Relaxed surfaces of LaAlSi (P-6m2)

Miller indices refer to the conventional cell with roughly a = 4.3 Å, c = 4.4 Å. A slab's termination, or an adsorbate's site, needn't be the most stable one. Unless it was free, the lattice is the bulk crystal's, which may come from another functional.

A (0001) slab with AlSi beyond the crystal's formula (Al3La2Si3), relaxed in r2SCAN:
8
Lattice="4.2389 0 0 -2.1194 3.671 0 0 0 24.543" pbc="T T F"
Al 0 2.447 7.631
Si 2.119 1.224 7.912
La 0 0 10.049
Si 2.119 1.224 12.272
Al 0 2.447 12.272
La 0 0 14.494
Si 2.119 1.224 16.631
Al 0 2.447 16.912

A (0001) slab with Si4 beyond the crystal's formula (Al4La4Si8), relaxed in r2SCAN:
16
Lattice="4.2389 0 0 0 7.3419 0 0 0 24.543" pbc="T T F"
Al 0 2.432 7.642
Si 2.119 1.179 7.839
Si 0 4.944 7.778
Si 2.119 6.128 7.879
La 2.119 3.686 10.082
La 0 7.332 10.067
Si 2.119 1.218 12.272
Al 0 2.446 12.272
Si 0 4.9 12.272
Al 2.119 6.125 12.272
La 2.119 3.686 14.461
La 0 7.332 14.476
Si 2.119 1.179 16.704
Si 2.119 6.128 16.664
Si 0 4.944 16.765
Al 0 2.432 16.901

A (0001) slab with Al4Si2 beyond the crystal's formula (Al8La4Si6), relaxed in r2SCAN:
18
Lattice="4.2389 0 0 0 7.3419 0 0 0 28.9946" pbc="T T F"
Al 0 1.226 9.679
Al 2.119 7.138 9.86
Si 0 5.869 10.027
La 2.119 3.58 10.079
Si 2.119 1.1 12.251
Al 0 2.303 12.275
Si 0 4.764 12.347
Al 2.119 5.999 12.306
La 2.119 3.558 14.497
La 0 7.235 14.497
Si 0 4.764 16.647
Si 2.119 1.1 16.743
Al 0 2.303 16.719
Al 2.119 5.999 16.689
La 2.119 3.58 18.916
Si 0 5.869 18.967
Al 2.119 7.138 19.134
Al 0 1.226 19.315

A (0001) slab with La beyond the crystal's formula (Al3La4Si3), relaxed in r2SCAN:
10
Lattice="4.2389 0 0 -2.1194 3.671 0 0 0 28.9946" pbc="T T F"
La 0 0 7.969
Al 0 2.447 10.024
Si 2.119 1.224 10.052
La 0 0 12.257
Si 2.119 1.224 14.497
Al 0 2.447 14.497
La 0 0 16.737
Si 2.119 1.224 18.942
Al 0 2.447 18.971
La 0 0 21.025
